Relaxed structures: amorphous SiO2/HfO2 with an oxide layer of 50% Ba and 50% Ge

Each slab has the added oxide between SiO2 below and HfO2 above. Learned potentials melted, quenched and relaxed it. DFT then relaxed only its middle, for up to 12 steps.

A slab (Ba4Ge4Hf24O108Si24), relaxed in r2SCAN:
164
Lattice="10.5 0 0 0 10.5 0 0 0 29" pbc="T T F"
O 7.549 8.555 5
O 10.416 8.448 5.137
O 9.002 6.321 5.181
O 5.518 10.246 5.344
O 6.22 2.295 5.531
Si 8.935 7.883 5.541
O 3.552 1.296 5.641
O 8.865 1.651 5.725
O 2.024 6.709 5.794
O 2.268 9.375 5.753
O 0.997 1.225 5.87
O 0.493 4.634 5.94
Si 5.123 1.172 6.022
O 8.237 4.099 5.991
Si 1.264 8.144 6.04
Si 6.49 9.203 6.079
Si 7.66 2.62 6.244
Si 9.44 5.14 6.21
Si 2.34 0.419 6.276
Si 10.136 1.412 6.695
Si 1.809 5.321 6.66
O 5.609 8.139 6.934
O 3.163 4.462 6.962
O 8.773 8.165 7.15
O 7.305 10.165 7.127
O 9.89 0.076 7.573
O 0.75 8.021 7.59
O 5.156 1.197 7.66
O 10.246 2.674 7.723
O 9.471 5.821 7.687
O 7.465 2.416 7.848
O 2.434 0.303 7.885
Si 8.641 9.618 7.852
O 1.423 5.681 8.213
O 5.323 3.706 8.36
Si 4.047 4.688 8.354
O 4.529 6.225 8.366
Si 0.167 6.698 8.386
Si 5.025 7.752 8.41
Si 6.013 2.256 8.557
O 3.753 8.69 8.827
Si 2.961 10.037 9.189
Si 10.207 2.884 9.353
O 8.343 9.462 9.434
O 6.235 7.861 9.485
O 3.269 4.3 9.724
O 9.851 4.329 9.817
O 10.254 7.191 9.854
O 3.875 0.554 10.037
O 6.053 1.964 10.147
O 1.034 2.159 10.111
O 1.793 9.546 10.176
O 9.205 1.867 10.385
Si 7.145 8.882 10.356
Si 5.194 0.794 10.902
O 6.159 10.025 10.923
O 1.763 6.01 11.06
Si 2.922 4.915 11.17
Si 0.045 1.595 11.301
Si 0.348 6.759 11.292
Ba 8.178 4.31 11.669
O 4.22 5.698 11.73
O 7.758 8.197 11.686
Si 1.506 9.526 11.757
O 0.38 0.175 11.969
O 0.844 8.109 12.141
O 2.546 3.81 12.293
O 9.946 5.942 12.297
O 4.719 1.19 12.395
O 0.011 2.612 12.599
O 2.84 9.798 12.678
O 5.552 7.616 12.974
Si 7.059 8.199 13.173
Ge 5.035 5.974 13.251
Si 3.638 0.523 13.438
Ge 1.526 2.974 13.451
O 6.156 4.706 13.492
O 2.439 1.534 13.863
O 6.999 9.619 13.92
O 7.867 7.095 14.052
Ba 1.12 6.165 14.235
O 3.929 5.999 14.692
O 4.429 0.33 14.833
O 1.327 3.747 14.941
Ba 5.592 3.459 15.64
O 10.035 7.643 15.608
Ge 8.332 7.222 15.723
Hf 6.139 9.994 15.694
O 2.278 8.027 15.786
O 5.087 8.318 15.866
Ge 3.82 7.229 16.034
O 6.92 1.267 16.292
O 7.633 8.662 16.476
O 7.985 5.741 16.556
Ba 2.296 1.564 16.847
Hf 0.726 8.267 17.085
O 3.644 6.351 17.529
O 3.823 3.599 17.699
O 0.872 10.139 17.76
O 1.122 3.409 18.015
O 0.981 6.488 17.97
O 5.951 10.086 17.992
O 6.501 3.326 18.138
O 6.102 6.848 18.157
Hf 7.317 1.361 18.298
O 9.57 8.272 18.264
Hf 2.338 4.941 18.369
O 9.153 1.99 18.51
Hf 7.379 5.235 18.512
Hf 7.459 8.479 18.563
O 9.184 4.729 19.119
O 3.766 1.398 19.226
O 8.293 10.224 19.236
O 3.636 8.547 19.355
Hf 4.816 3.213 19.478
Hf 10.39 3.154 19.524
Hf 10.306 10.176 19.509
Hf 10.156 6.643 19.624
Hf 4.692 6.859 19.583
O 8.164 6.861 19.565
Hf 4.694 10.194 19.646
O 3.644 5.026 19.854
O 6.18 1.502 20.035
O 0.769 1.368 20.111
O 0.988 5 20.098
O 6.125 4.957 20.094
O 0.689 8.443 20.138
O 6.091 8.51 20.148
O 4.901 3.213 21.745
O 10.153 3.216 21.735
O 4.902 6.71 21.744
O 10.154 6.708 21.735
O 4.906 10.209 21.743
O 10.157 10.208 21.735
O 2.181 3.204 21.937
O 7.428 3.208 21.94
O 2.181 6.704 21.939
O 7.43 6.707 21.941
O 2.183 10.205 21.934
O 7.431 10.207 21.936
Hf 1.071 1.454 22.219
Hf 6.318 1.457 22.229
Hf 1.067 4.955 22.222
Hf 6.316 4.958 22.23
Hf 1.071 8.453 22.22
Hf 6.319 8.458 22.228
Hf 3.652 3.203 23.329
Hf 8.906 3.207 23.323
Hf 3.653 6.703 23.329
Hf 8.907 6.705 23.324
Hf 3.653 10.203 23.326
Hf 8.907 10.206 23.32
O 4.949 1.457 23.7
O 10.201 1.459 23.689
O 4.947 4.958 23.703
O 10.199 4.96 23.696
O 4.949 8.456 23.7
O 10.201 8.456 23.691
O 2.506 1.452 23.75
O 7.761 1.456 23.75
O 2.506 4.952 23.752
O 7.759 4.957 23.753
O 2.506 8.455 23.75
O 7.761 8.459 23.751

A slab (Ba4Ge4Hf24O108Si24), relaxed in r2SCAN:
164
Lattice="10.5 0 0 0 10.5 0 0 0 29" pbc="T T F"
O 6.747 2.186 5.144
O 5.884 4.93 5.057
O 7.482 9.965 5.21
O 4.007 6.961 5.342
O 6.456 7.503 5.355
O 4.28 2.982 5.506
O 2.395 1.121 5.626
O 2.08 8.963 5.55
Si 5.82 3.424 5.713
O 1.711 3.65 5.71
O 1.597 6.34 5.679
Si 5.43 6.338 5.785
Si 7.099 0.85 6.01
Si 2.645 7.499 6.031
Si 7.484 8.54 6.021
Si 2.865 2.581 6.146
O 9.919 5.189 6.129
O 8.898 7.745 6.068
Si 1.023 4.974 6.321
Si 1.762 10.338 6.38
O 0.201 0.15 6.71
O 5.765 0.5 6.91
O 8.332 1.097 7.03
Si 9.241 6.435 6.958
O 6.34 3.605 7.254
O 5.428 6.012 7.4
O 7.943 5.783 7.65
O 2.886 7.628 7.636
O 7.07 8.876 7.57
O 3.097 2.569 7.746
Si 9.657 0.679 7.84
O 2.472 10.2 7.824
O 1.308 4.886 7.923
Si 6.574 5.019 8.037
O 10.321 6.966 8.08
Si 6.027 9.979 8.16
O 10.076 2.051 8.635
Si 3.154 8.936 8.558
O 4.735 9.194 8.688
Si 0.531 5.779 9.061
O 9.906 10.264 9.201
Si 3.038 2.163 9.319
O 6.657 0.212 9.495
O 4.248 1.121 9.573
O 6.451 5.221 9.61
O 1.739 1.351 9.834
Si 0.169 1.127 9.889
O 6.202 2.768 9.889
O 9.929 4.88 9.923
O 1.514 6.437 10.138
O 2.89 8.8 10.135
Si 5.682 1.312 10.261
O 3.219 3.433 10.298
Si 6.323 4.114 10.769
O 5.642 8.197 10.917
Ba 7.962 8.589 11.104
Si 4.121 8.487 11.254
O 10.184 1.105 11.397
Si 9.274 4.569 11.405
O 7.769 3.981 11.463
O 5.099 4.47 11.747
Si 2.013 6.534 11.703
O 5.628 1.278 11.857
Si 3.525 3.89 11.862
O 3.445 7.195 11.947
O 9.093 6.009 12.123
O 2.329 5.008 12.185
O 10.138 3.515 12.293
O 4.082 9.757 12.264
O 0.857 7.314 12.538
Si 10.143 1.944 12.813
Si 5.146 0.193 12.995
O 3.458 2.919 13.081
O 6.7 10.09 13.304
O 8.7 1.444 13.359
Ge 10.021 6.667 13.508
O 8.839 8.038 13.712
O 0.723 1.664 13.921
O 4.604 0.624 14.421
Ge 7.636 0.63 14.421
O 2.815 8.606 14.606
O 0.029 5.652 14.734
O 5.88 7.889 14.722
Ba 1.853 3.821 14.82
Ge 7.605 8.115 15.042
O 6.828 1.886 15.268
Ge 4.213 8.204 15.447
Ba 5.986 4.763 15.532
Ba 1.013 10.056 15.55
O 8.107 9.789 15.576
O 8.009 6.675 15.914
O 3.968 6.593 16.185
Hf 5.218 1.086 16.276
O 4.261 2.873 16.378
O 4.443 9.561 16.638
O 9.886 0.744 17.521
O 6.826 0.704 17.678
O 9.663 8.246 17.748
O 1.938 4.541 17.785
O 7.288 4.834 17.764
O 1.936 8.23 17.82
O 2.032 1.003 17.863
O 7.116 8.247 17.884
Hf 3.09 6.356 18.024
Hf 8.309 6.585 17.962
Hf 8.536 9.96 18.106
O 4.388 1.111 18.174
Hf 3.419 2.978 18.319
O 4.484 4.929 18.418
Hf 3.35 9.792 18.484
O 4.292 7.753 18.801
O 9.964 6.147 19.128
Hf 0.525 1.142 19.219
O 10.118 2.932 19.24
Hf 0.564 8.132 19.34
Hf 6.241 4.449 19.445
Hf 6.009 1.167 19.498
Hf 0.684 4.513 19.468
Hf 6.013 8.303 19.549
O 4.871 2.9 19.692
O 9.962 9.883 19.655
O 1.984 6.386 19.847
O 7.103 6.427 19.838
O 7.316 2.809 19.933
O 2.103 2.898 19.906
O 1.968 9.78 19.932
O 4.825 9.944 19.856
O 7.358 9.941 19.911
O 0.875 1.129 21.573
O 6.126 1.127 21.575
O 0.871 4.617 21.583
O 6.122 4.616 21.577
O 0.873 8.115 21.572
O 6.125 8.117 21.57
O 3.4 1.12 21.764
O 8.65 1.123 21.771
O 3.396 4.616 21.777
O 8.647 4.62 21.78
O 3.396 8.113 21.761
O 8.647 8.121 21.768
Hf 2.284 9.867 22.05
Hf 2.28 2.867 22.063
Hf 7.532 2.871 22.065
Hf 2.279 6.364 22.062
Hf 7.532 6.369 22.059
Hf 7.534 9.871 22.058
Hf 4.864 8.114 23.149
Hf 4.866 1.116 23.154
Hf 10.119 1.121 23.157
Hf 4.867 4.614 23.159
Hf 10.115 4.619 23.166
Hf 10.116 8.12 23.155
O 0.908 2.866 23.536
O 6.156 2.869 23.534
O 0.906 6.371 23.534
O 6.155 6.368 23.526
O 0.907 9.871 23.517
O 6.155 9.868 23.521
O 3.716 2.862 23.589
O 8.968 2.869 23.593
O 3.717 6.37 23.585
O 8.966 6.375 23.587
O 3.717 9.864 23.575
O 8.968 9.87 23.586

A slab (Ba4Ge4Hf24O108Si24), relaxed in r2SCAN:
164
Lattice="10.5 0 0 0 10.5 0 0 0 30" pbc="T T F"
O 0.84 8.941 5.479
O 9.098 7.178 5.722
O 3.725 9.862 5.743
O 5.346 7.885 5.798
O 6.382 10.398 5.933
O 1.665 0.791 6.046
O 8.989 4.465 5.984
O 8.192 1.866 6.139
O 2.261 3.598 6.211
O 4.191 5.452 6.175
O 6.791 5.821 6.199
Si 2.143 9.735 6.184
Si 9.937 8.491 6.258
O 8.937 9.77 6.348
Si 5.168 9.394 6.366
Si 8.383 5.905 6.468
Si 7.77 0.373 6.647
Si 5.375 6.476 6.597
Si 1.586 2.216 6.808
Si 9.028 3.075 6.836
O 0.037 2.566 7.014
Si 2.922 4.879 7.002
O 1.899 6.135 7.241
O 2.336 8.826 7.545
O 10.449 7.977 7.713
Si 1.474 7.513 8.021
O 5.347 9.317 7.995
O 8.534 5.994 8.094
O 7.542 0.557 8.243
O 2.355 1.893 8.195
O 5.153 6.781 8.194
O 8.458 3.424 8.334
O 3.437 4.273 8.433
Si 5.214 8.133 9.109
Si 2.932 2.97 9.248
Si 8.52 4.809 9.204
O 1.508 7.186 9.622
Si 8.238 0.731 9.697
O 9.713 1.454 9.853
O 1.672 3.723 10.035
O 7.141 4.882 9.977
O 6.493 8.028 10.124
O 3.968 8.494 10.05
O 9.764 4.869 10.183
O 8.63 9.708 10.167
O 3.823 2.267 10.373
O 7.192 1.503 10.662
O 1.7 1.054 10.935
Si 0.494 4.223 10.969
O 4.761 5.592 11.059
Si 0.173 1.368 11.18
Si 1.184 7.163 11.209
Si 6.231 5.085 11.272
O 10.358 8.073 11.491
Si 3.744 8.683 11.635
Si 9.269 9.286 11.589
Si 3.321 1.312 11.738
Si 6.654 7.827 11.716
O 1.024 5.586 11.776
O 0.034 2.919 11.877
Si 6.419 2.013 12.011
O 2.516 7.659 12.033
O 6.258 3.666 12.096
O 3.306 10.14 12.053
O 9.976 0.175 12.156
O 5.017 1.297 12.224
O 6.988 6.299 12.167
O 5.206 8.313 12.408
O 7.895 8.719 12.38
O 2.746 2.234 12.949
Ba 3.474 4.658 12.866
O 7.366 1.661 13.279
O 0.363 7.713 14.476
Ba 0.994 2.226 14.742
O 3.07 6.639 14.877
Ba 6.076 9.029 14.973
Hf 7.703 2.058 15.143
O 9.104 3.357 15.1
Ge 1.833 7.901 15.241
O 8.129 0.125 15.51
O 2.861 9.375 15.462
O 3.178 3.688 15.607
O 5.778 2.213 15.712
Ba 9.296 5.911 15.719
O 6.627 6.847 16.245
Hf 2.905 5.532 16.514
O 1.139 4.646 16.729
O 0.348 0.67 16.822
Hf 4.404 2.785 16.841
O 4.837 4.897 16.935
O 1.768 7.354 16.991
O 3.066 1.183 17.101
Ge 3.3 9.94 17.066
O 9.728 8.506 17.23
Hf 9.037 10.412 17.232
Si 6.168 5.791 17.339
O 7.343 4.632 17.409
O 4.928 9.547 17.487
O 8.082 1.926 17.629
O 2.183 9.564 18.426
O 7.518 9.62 18.446
Ge 7.414 3.25 18.541
Hf 1.169 1.145 18.582
O 10.32 5.956 18.617
Hf 0.501 7.968 18.577
O 0.078 2.711 18.706
O 5.635 2.754 18.741
Hf 1.161 4.322 18.704
O 2.857 5.672 18.724
O 5.703 6.365 18.797
O 2.763 2.892 18.964
O 10.097 10.286 19.195
Hf 5.728 9.611 19.49
O 8.049 4.238 19.904
O 4.184 0.417 20.024
Hf 4.196 6.236 20.051
O 4.145 8.343 20.1
O 9.489 7.696 20.157
Hf 8.52 9.477 20.194
Hf 4.196 2.55 20.27
Ge 2.788 9.593 20.308
Hf 9.432 5.663 20.417
O 6.88 0.499 20.524
O 1.728 0.621 20.535
O 1.598 8.184 20.481
O 0.64 4.594 20.646
O 6.814 8.22 20.567
O 4.63 4.412 20.714
O 2.878 2.635 22.173
O 8.127 2.646 22.164
O 2.88 6.141 22.171
O 8.13 6.132 22.164
O 2.876 9.637 22.172
O 8.124 9.634 22.163
O 0.353 2.639 22.359
O 5.6 2.639 22.359
O 0.355 6.14 22.363
O 5.603 6.138 22.357
O 0.35 9.639 22.358
O 5.599 9.639 22.36
Hf 6.716 0.889 22.647
Hf 6.723 4.388 22.65
Hf 6.719 7.889 22.646
Hf 1.47 0.889 22.654
Hf 1.472 4.389 22.655
Hf 1.472 7.89 22.657
Hf 9.385 2.638 23.748
Hf 9.383 9.637 23.747
Hf 4.138 2.637 23.755
Hf 4.14 6.137 23.753
Hf 9.385 6.136 23.75
Hf 4.135 9.637 23.755
O 2.844 0.887 24.126
O 8.093 0.89 24.112
O 2.849 4.39 24.125
O 8.096 4.39 24.125
O 2.846 7.89 24.128
O 8.094 7.886 24.116
O 0.033 0.888 24.176
O 5.286 0.888 24.179
O 0.037 4.386 24.178
O 5.291 4.388 24.177
O 0.035 7.89 24.18
O 5.289 7.887 24.176

A slab (Ba4Ge4Hf24O108Si24), relaxed in r2SCAN:
164
Lattice="10.5 0 0 0 10.5 0 0 0 29" pbc="T T F"
O 9.739 0.756 5.016
O 1.187 9.284 5.146
O 9.006 8.667 5.344
O 8.738 3.546 5.443
O 8.251 6.157 5.428
Si 10.173 9.781 5.602
O 3.973 8.956 5.745
O 2.245 6.961 5.803
O 6.047 0.08 5.861
Si 9.345 2.083 5.927
O 5.645 2.652 5.953
O 3.972 4.904 5.952
O 6.487 8.022 6.014
Si 2.411 8.58 6.018
Si 8.047 7.609 6.141
Si 8.325 4.835 6.365
Si 5.438 9.182 6.42
O 3.032 2.526 6.471
O 0.265 2.458 6.593
Si 4.377 3.445 6.584
Si 6.451 1.424 6.665
Si 2.793 5.747 6.731
O 8.058 1.578 6.787
Si 1.647 2.975 7.225
O 1.712 4.614 7.203
O 6.914 4.845 7.211
O 10.213 9.863 7.223
O 9.506 5.06 7.477
O 2.159 9.079 7.554
O 8.411 7.379 7.75
O 3.34 6.514 8.044
O 4.755 3.789 8.145
O 0.404 7.352 8.147
O 5.422 9.258 8.064
O 5.941 1.275 8.198
Si 0.667 8.96 8.167
Si 9.608 6.411 8.376
Si 6.05 4.673 8.592
O 1.731 2.239 8.654
Si 6.046 10.393 9.045
O 5.517 6.09 9.267
Si 3.93 6.471 9.537
O 0.477 9.604 9.584
O 7.578 10.276 9.58
O 3.072 0.198 9.671
O 7.049 4.096 9.703
O 9.279 6.348 9.929
Si 2.409 1.661 10.016
O 3.792 7.985 10.114
O 5.309 10.087 10.456
O 3.35 5.417 10.608
Si 3.792 9.552 10.584
O 3.366 2.746 10.716
Si 7.85 0.514 11.042
Si 0.354 10.329 10.988
O 1.299 1.152 11.115
O 7.269 1.997 11.11
Si 7.789 3.565 11.09
Ba 7.187 7.317 11.116
O 9.441 0.499 11.215
O 9.341 3.705 11.31
Si 3.171 4.1 11.672
O 0.739 9.092 11.964
Ba 0.156 6.031 12.055
O 3.308 9.52 12.114
O 1.687 4.144 12.223
O 7.256 10.048 12.177
O 7.049 4.484 12.267
O 4.211 4.134 12.899
Si 1.999 9.151 13.028
O 8.144 7.986 13.42
Ba 0.169 2.401 13.453
O 2.094 7.635 13.623
Si 7.653 4.383 13.821
Ge 7.994 9.713 13.771
O 8.746 5.616 13.899
O 9.464 0.08 13.985
O 8.291 2.97 14.139
O 1.673 10.229 14.105
Hf 4.435 4.285 14.91
O 6.432 4.644 14.895
O 6.757 10.043 14.945
O 3.783 6.172 14.972
Ge 8.562 7.054 15.034
Si 2.445 7.034 15.128
O 4.38 2.248 15.344
O 9.842 8.207 15.345
O 1.2 6.03 15.551
O 6.837 7.308 15.627
Hf 0.233 10.026 15.636
O 2.491 3.772 15.912
O 1.509 1.205 16.084
Ba 7.131 1.927 16.23
O 2.542 8.185 16.252
Ge 2.96 2.022 16.356
O 8.677 5.952 16.481
O 9.4 0.652 16.577
Hf 6.028 9.021 16.574
Ge 1.627 4.982 16.908
O 4.951 4.557 17.088
Hf 6.56 5.852 17.17
O 4.636 10.329 17.198
O 0.511 9.37 17.588
O 0.293 4.13 17.671
O 7.468 9.584 17.741
O 7.563 4.174 17.855
O 5.637 7.552 17.913
O 2.781 5.737 17.993
O 3.34 2.219 18.087
Hf 1.884 8.104 18.184
Hf 9.375 5.64 18.351
Hf 9.673 0.186 18.504
O 0.384 6.84 18.552
Hf 3.923 4.08 18.878
O 7.73 6.623 18.893
Hf 4.259 0.352 19.024
O 5.733 1.883 19.037
O 0.782 1.177 19.119
O 8.793 1.921 19.066
O 2.729 9.485 19.327
Hf 0.346 2.99 19.52
Hf 7.207 3.084 19.506
Hf 7.185 8.468 19.453
O 2.091 3.982 19.872
O 9.198 4.33 19.939
O 5.57 4.472 19.891
O 8.895 9.455 19.909
O 5.607 9.663 19.919
O 0.309 3.017 21.582
O 3.834 3.017 21.585
O 7.322 3.015 21.588
O 0.324 8.267 21.58
O 3.844 8.269 21.578
O 7.334 8.266 21.583
O 0.325 0.295 21.773
O 3.829 0.296 21.771
O 7.328 0.296 21.78
O 0.326 5.543 21.78
O 3.832 5.544 21.781
O 7.328 5.545 21.786
Hf 2.077 4.436 22.065
Hf 5.58 4.431 22.074
Hf 9.074 4.43 22.071
Hf 2.078 9.686 22.058
Hf 5.58 9.682 22.061
Hf 9.076 9.681 22.064
Hf 0.321 1.768 23.165
Hf 3.826 1.767 23.166
Hf 7.324 1.768 23.173
Hf 0.33 7.02 23.166
Hf 3.835 7.022 23.166
Hf 7.332 7.022 23.172
O 2.068 3.067 23.532
O 9.067 3.065 23.549
O 2.085 8.32 23.529
O 5.585 8.318 23.541
O 9.081 8.317 23.543
O 2.075 0.627 23.583
O 5.571 0.622 23.589
O 9.076 0.622 23.591
O 5.574 3.064 23.55
O 2.081 5.88 23.589
O 5.579 5.876 23.597
O 9.083 5.874 23.595

A slab (Ba4Ge4Hf24O108Si24), relaxed in r2SCAN:
164
Lattice="10.5 0 0 0 10.5 0 0 0 29" pbc="T T F"
O 8.508 2.124 5.141
O 0.157 7.94 5.109
O 2.84 7.321 5.191
O 8 7.351 5.152
O 0.565 1.267 5.296
O 2.162 9.77 5.305
O 5.884 2.443 5.381
O 5.411 6.386 5.356
O 3.276 1.653 5.512
O 7.429 4.682 5.509
O 9.048 9.944 5.507
Si 1.643 8.293 5.688
Si 9.534 1 5.774
Si 7.337 3.072 5.815
Si 6.974 6.236 5.828
Si 9.2 8.319 5.758
Si 1.981 0.748 5.921
Si 3.934 6.487 6.05
Si 4.66 1.943 6.33
O 3.195 5.057 6.276
O 4.979 0.571 7.146
O 1.437 8.235 7.285
O 9.583 1.3 7.378
O 7.467 2.858 7.423
O 4.41 3.12 7.42
O 7.012 6.582 7.429
O 9.196 7.953 7.361
O 4.149 7.168 7.492
O 1.915 0.639 7.566
Si 3.121 4.091 7.563
O 1.792 3.168 7.695
O 7.395 0.229 7.993
Si 8.22 1.629 8.181
Si 5.835 0.018 8.399
Si 8.152 7.243 8.389
Si 1.863 1.843 8.658
Si 1.331 7.847 8.846
O 5.189 9.11 8.794
O 3.215 4.96 8.911
Si 4.309 7.782 8.934
O 0.935 6.279 9.101
O 8.895 6.045 9.208
O 2.82 8.126 9.531
O 7.465 8.185 9.477
O 0.625 1.778 9.608
O 3.188 1.918 9.583
O 5.641 1.075 9.652
O 8.622 2.12 9.702
O 0.252 8.747 9.673
O 5.214 3.746 9.924
O 4.902 6.608 9.926
Si 4.302 5.084 10.082
Si 10.222 5.768 10.095
Si 4.654 2.213 10.22
Si 10.015 2.521 10.491
O 10.243 4.173 10.52
Si 7.235 8.202 11.119
Si 10.197 8.505 11.208
O 10.372 6.848 11.362
O 3.624 5.023 11.579
O 7.243 6.634 11.599
O 8.677 8.876 11.557
O 5.963 8.958 11.654
O 4.464 2.236 11.843
O 10.294 1.779 11.921
O 0.573 9.561 12.103
Ba 3.806 7.963 12.45
O 6.095 4.392 12.582
Ge 4.443 3.814 12.652
Si 0.343 0.528 12.874
Si 6.754 5.865 12.94
O 1.715 0.754 13.713
O 8.083 5.271 13.651
O 5.784 6.761 13.846
O 9.596 0.402 13.916
O 3.98 3.761 14.282
O 3.501 8.984 14.748
O 9.468 7.143 14.833
Si 9.019 5.547 14.931
O 10.165 4.485 14.996
Ba 6.413 3.39 15.478
Ba 6.006 8.898 15.464
Hf 2.542 10.456 15.468
Ge 9.797 0.38 15.652
Ba 1.815 3.728 15.653
O 0.343 9.338 15.757
O 4.179 0.948 16.014
O 8.155 0.756 16.119
O 0.73 1.275 16.2
O 7.968 5.502 16.196
Ge 10.255 7.759 16.252
O 1.009 6.712 16.806
O 9.091 7.848 17.599
O 2.524 10.269 17.691
O 5.952 4.923 17.814
O 3.234 7.713 17.819
O 6.151 2.235 17.857
O 6.127 7.469 17.911
O 6.165 10.213 17.861
O 2.623 2.315 17.969
O 2.567 5.128 18.041
O 9.673 10.335 17.989
Hf 4.395 0.943 18.075
O 9.614 2.348 18.071
Hf 7.779 6.111 18.117
Hf 7.891 0.939 18.24
O 9.77 5.321 18.248
Hf 0.868 0.997 18.335
Hf 4.405 6.216 18.389
Ge 0.948 5.957 18.469
Hf 2.693 8.829 19.333
Hf 6.084 3.535 19.45
Hf 6.149 8.839 19.447
Hf 9.586 8.851 19.433
Hf 2.68 3.569 19.537
Hf 9.606 3.662 19.532
O 7.79 4.676 19.578
O 0.905 7.36 19.621
O 4.357 9.965 19.555
O 0.92 9.894 19.674
O 7.888 9.963 19.704
O 0.953 4.678 19.832
O 4.384 4.705 19.805
O 4.416 2.15 19.859
O 7.821 2.176 19.927
O 7.936 7.418 19.868
O 0.924 2.183 19.971
O 4.469 7.423 19.996
O 2.655 3.29 21.588
O 6.152 3.296 21.585
O 9.653 3.29 21.583
O 2.656 8.538 21.587
O 6.153 8.545 21.583
O 9.65 8.541 21.584
O 2.652 0.761 21.779
O 6.152 0.768 21.777
O 9.654 0.764 21.779
O 2.652 6.011 21.781
O 6.153 6.018 21.784
O 9.653 6.013 21.774
Hf 0.904 1.878 22.069
Hf 4.402 1.881 22.069
Hf 7.903 1.882 22.066
Hf 0.903 7.127 22.066
Hf 4.401 7.13 22.071
Hf 7.903 7.132 22.067
Hf 2.652 4.541 23.172
Hf 6.152 4.545 23.172
Hf 9.652 4.544 23.166
Hf 2.652 9.791 23.171
Hf 6.152 9.795 23.168
Hf 9.651 9.793 23.169
O 0.902 3.248 23.54
O 4.404 3.249 23.544
O 7.903 3.25 23.54
O 0.901 8.497 23.538
O 4.404 8.499 23.544
O 7.903 8.5 23.542
O 0.902 0.439 23.598
O 4.402 0.441 23.595
O 7.901 0.442 23.593
O 0.9 5.69 23.595
O 4.4 5.691 23.599
O 7.905 5.692 23.594

A slab (Ba4Ge4Hf24O108Si24), relaxed in r2SCAN:
164
Lattice="10.5 0 0 0 10.5 0 0 0 30" pbc="T T F"
O 2.934 7.616 5.393
O 2.021 5.082 5.547
O 2.283 10.496 5.761
O 10.009 3.853 5.912
O 4.697 5.555 5.951
Si 3.159 6.142 6.077
O 1.854 2.555 6.167
O 7.084 4.106 6.168
Si 1.091 3.98 6.345
Si 2.674 8.983 6.275
O 6.705 0.15 6.526
Si 2.622 1.268 6.745
O 4.266 1.364 6.733
O 9.384 10.019 6.722
Si 8.585 3.684 6.758
Si 6.032 5.204 6.841
O 4.204 9.258 6.852
Si 5.177 0.056 7.132
O 8.49 2.088 7.102
O 6.965 6.523 7.095
O 1.292 8.655 7.106
Si 8.154 0.487 7.253
O 9.471 7.399 7.325
Si 10.236 8.835 7.518
O 2.877 6.383 7.664
O 1.141 4.42 7.911
O 8.774 4.814 7.939
Si 8.352 6.4 7.957
O 2.164 1.002 8.305
O 5.543 4.683 8.315
Si 2.068 5.465 8.727
O 5.476 10.496 8.695
O 8.065 0.122 8.831
O 10.206 9.215 9.098
O 3.172 4.4 9.275
O 8.024 6.618 9.511
Si 4.685 4.795 9.66
Si 2.566 0.721 9.829
O 1.412 6.186 10.023
Si 8.988 9.881 9.981
O 3.942 1.521 10.121
Ba 9.393 3.176 10.101
O 2.842 9.628 10.096
Si 5.311 0.645 10.205
O 4.793 6.298 10.177
O 1.394 1.369 10.715
O 5.324 3.824 10.731
O 6.495 1.59 10.779
O 8.102 8.838 10.776
Si 7.773 7.27 11.002
O 9.466 0.454 11.091
O 1.265 3.954 11.155
O 5.037 10.041 11.371
Si 1.793 5.456 11.499
Si 3.595 9.282 11.542
Si 6.347 3.005 11.657
O 6.381 7.2 11.716
O 7.773 3.672 11.783
Si 4.81 6.478 11.849
O 3.296 5.5 11.925
O 8.953 6.615 11.905
Ge 1.445 2.475 12.08
O 3.922 7.845 12.118
O 10.23 2.415 12.56
O 2.505 9.898 12.562
Si 9.569 0.892 12.707
O 0.822 5.888 12.729
O 0.227 8.356 12.719
Si 10.085 6.911 12.993
O 5.625 2.911 13.134
O 5.376 5.596 13.16
O 2.605 2.287 13.26
O 8.19 1.049 13.418
Si 1.242 9.402 13.453
O 0.25 0.181 13.558
Si 5.187 4.261 14.031
O 9.535 6.561 14.482
Ba 8.709 3.688 14.615
O 3.657 4.187 14.553
O 1.845 8.804 14.791
Ba 6.384 0.322 14.911
O 3.674 1.045 15.118
Ge 2.927 2.624 15.058
O 6.183 4.152 15.322
O 1.306 3.005 15.694
O 7.092 7.48 15.794
O 4.828 8.843 15.903
Ba 1.944 6.18 16.066
Ge 8.754 6.982 16.093
Hf 3.045 9.878 16.195
O 9.015 1.998 16.516
O 4.496 6.063 16.519
O 9.577 8.445 16.505
O 1.221 0.259 16.744
Ge 5.566 7.426 16.705
O 3.9 3.131 16.929
O 9.024 5.492 16.917
Hf 0.349 1.988 17.217
Hf 5.449 4.392 17.299
O 7.165 0.071 17.423
O 2.344 8.564 17.464
O 3.999 0.466 17.689
Hf 0.436 9.039 17.805
O 7.108 3.344 17.934
O 6.629 5.864 18.136
O 0.634 6.919 18.171
Hf 7.979 1.595 18.43
O 5.303 7.976 18.359
O 9.94 0.464 18.526
O 1.735 2.8 18.619
Hf 5.599 10.032 18.584
Hf 3.727 2.191 18.745
O 9.605 3.212 18.731
Hf 8.156 4.865 18.885
O 4.711 3.916 19.279
O 5.894 1.352 19.391
O 0.066 8.837 19.849
O 4.059 9.738 20.009
Hf 0.546 3.65 20.125
Hf 0.789 6.882 20.11
O 9.732 5.417 20.207
O 1.861 5.131 20.419
Hf 4.752 7.702 20.378
O 6.415 9.346 20.394
Hf 10.168 0.201 20.546
O 8.475 1.412 20.51
O 7.128 4.562 20.689
O 2.627 7.772 20.671
O 0.895 1.74 20.767
O 3.705 1.835 20.763
Hf 5.121 3.869 21.33
Hf 5.13 0.276 21.449
O 4.318 5.828 21.464
O 6.622 7.059 21.851
O 6.046 2.204 22.038
O 4.61 8.498 22.123
O 1.082 10.307 22.122
O 0.718 3.662 22.247
O 9.093 10.282 22.245
O 0.936 6.922 22.262
Hf 2.294 1.67 22.384
Hf 7.9 1.528 22.536
O 3.342 3.489 22.536
Hf 7.933 5.35 22.501
O 8.979 7.14 22.499
Hf 2.236 5.283 22.561
Hf 2.525 8.707 22.57
O 8.588 3.446 22.741
O 3.521 0.131 22.808
Hf 7.595 8.65 22.907
O 6.593 10.443 22.904
O 6.024 4.863 23.281
Hf 5.15 6.727 23.36
O 3.155 6.873 23.622
Hf 10.401 10.38 23.834
Hf 10.225 3.495 23.941
O 1.113 1.712 24.047
Hf 10.339 7.033 23.96
O 9.109 1.53 24.229
O 1.194 8.758 24.2
O 1.105 5.138 24.27
O 9.129 5.321 24.282
O 6.426 7.853 24.312
O 9.167 8.79 24.385
